Relaxed crystal structures

ScVTe2O8 (P21/c), relaxed in r2SCAN+rVV10:
{"group": "P2_1/c", "cell": {"a": 7.786, "b": 5.072, "c": 17.851, "beta": 112.03}, "sites": [["Sc", "4e", 0.0205, 0.2278, 0.1745], ["V", "4e", 0.2891, 0.2091, 0.4273], ["Te", "4e", 0.2059, 0.6551, 0.0663], ["Te", "4e", 0.3505, 0.7389, 0.2798], ["O", "4e", 0.0309, 0.0986, 0.5708], ["O", "4e", 0.1043, 0.0877, 0.904], ["O", "4e", 0.1152, 0.5641, 0.2521], ["O", "4e", 0.2426, 0.5656, 0.8614], ["O", "4e", 0.2621, 0.0359, 0.2156], ["O", "4e", 0.3424, 0.0926, 0.5295], ["O", "4e", 0.3633, 0.5705, 0.1763], ["O", "4e", 0.46, 0.1262, 0.919]]}

CsScW2O8 (P-3m1), relaxed in r2SCAN+rVV10:
{"group": "P-3m1", "cell": {"a": 5.838, "c": 7.883}, "sites": [["Cs", "1a", 0, 0, 0], ["Sc", "1b", 0, 0, 0.5], ["W", "2d", "1/3", "2/3", 0.2716], ["O", "2d", "1/3", "2/3", 0.051], ["O", "6i", 0.1656, 0.8344, 0.3429]]}

TlSc(SO4)2 (P-3m1), relaxed in r2SCAN+rVV10:
{"group": "P-3m1", "cell": {"a": 5.25, "c": 7.76}, "sites": [["Tl", "1a", 0, 0, 0], ["Sc", "1b", 0, 0, 0.5], ["S", "2d", "1/3", "2/3", 0.2713], ["O", "2d", "1/3", "2/3", 0.0849], ["O", "6i", 0.1808, 0.8192, 0.339]]}

TlScMo2O8 (P-3m1), relaxed in r2SCAN+rVV10:
{"group": "P-3m1", "cell": {"a": 5.794, "c": 7.281}, "sites": [["Tl", "1a", 0, 0, 0], ["Sc", "1b", 0, 0, 0.5], ["Mo", "2d", "1/3", "2/3", 0.2489], ["O", "2d", "1/3", "2/3", 0.0123], ["O", "6i", 0.1656, 0.8344, 0.3278]]}

LiScW2O8 (C2/c), relaxed in r2SCAN+rVV10:
{"group": "C2/c", "cell": {"a": 9.484, "b": 11.505, "c": 4.91, "beta": 90.85}, "sites": [["Li", "4e", 0, 0.1546, 0.25], ["Sc", "4e", 0, 0.6619, 0.25], ["W", "8f", 0.2412, 0.0911, 0.7487], ["O", "8f", 0.1272, 0.3172, 0.0967], ["O", "8f", 0.1198, 0.1915, 0.601], ["O", "8f", 0.143, 0.445, 0.5624], ["O", "8f", 0.1421, 0.0499, 0.0588]]}

KScW2O8 (P-3m1), relaxed in r2SCAN+rVV10:
{"group": "P-3m1", "cell": {"a": 5.788, "c": 7.023}, "sites": [["K", "1a", 0, 0, 0], ["Sc", "1b", 0, 0, 0.5], ["W", "2d", "1/3", "2/3", 0.2378], ["O", "2d", "1/3", "2/3", -0.01], ["O", "6i", 0.1646, 0.8354, 0.3198]]}

RbScMo2O8 (P-3m1), relaxed in r2SCAN+rVV10:
{"group": "P-3m1", "cell": {"a": 5.79, "c": 7.401}, "sites": [["Rb", "1a", 0, 0, 0], ["Sc", "1b", 0, 0, 0.5], ["Mo", "2d", "1/3", "2/3", 0.2531], ["O", "2d", "1/3", "2/3", 0.0204], ["O", "6i", 0.1654, 0.8346, 0.3301]]}

KScMo2O8 (P-3m1), relaxed in r2SCAN+rVV10:
{"group": "P-3m1", "cell": {"a": 5.769, "c": 7.045}, "sites": [["K", "1a", 0, 0, 0], ["Sc", "1b", 0, 0, 0.5], ["Mo", "2d", "1/3", "2/3", 0.2385], ["O", "2d", "1/3", "2/3", -0.0061], ["O", "6i", 0.1649, 0.8351, 0.3198]]}

RbSc(SO4)2 (P-3m1), relaxed in r2SCAN+rVV10:
{"group": "P-3m1", "cell": {"a": 5.247, "c": 7.769}, "sites": [["Rb", "1a", 0, 0, 0], ["Sc", "1b", 0, 0, 0.5], ["S", "2d", "1/3", "2/3", 0.2712], ["O", "2d", "1/3", "2/3", 0.0853], ["O", "6i", 0.1806, 0.8194, 0.3387]]}

KSc(SO4)2 (C2/m), relaxed in r2SCAN+rVV10:
{"group": "C2/m", "cell": {"a": 8.333, "b": 5.295, "c": 7.806, "beta": 94.82}, "sites": [["K", "2a", 0, 0, 0], ["Sc", "2c", 0, 0, 0.5], ["S", "4i", 0.3725, 0, 0.7141], ["O", "4i", 0.2417, 0, 0.5734], ["O", "4i", 0.3146, 0, 0.8836], ["O", "8j", 0.0259, 0.2726, 0.3093]]}

CsSc(SO4)2 (P-3m1), relaxed in r2SCAN+rVV10:
{"group": "P-3m1", "cell": {"a": 5.274, "c": 8.295}, "sites": [["Cs", "1a", 0, 0, 0], ["Sc", "1b", 0, 0, 0.5], ["S", "2d", "1/3", "2/3", 0.2883], ["O", "2d", "1/3", "2/3", 0.1138], ["O", "6i", 0.1813, 0.8187, 0.3508]]}
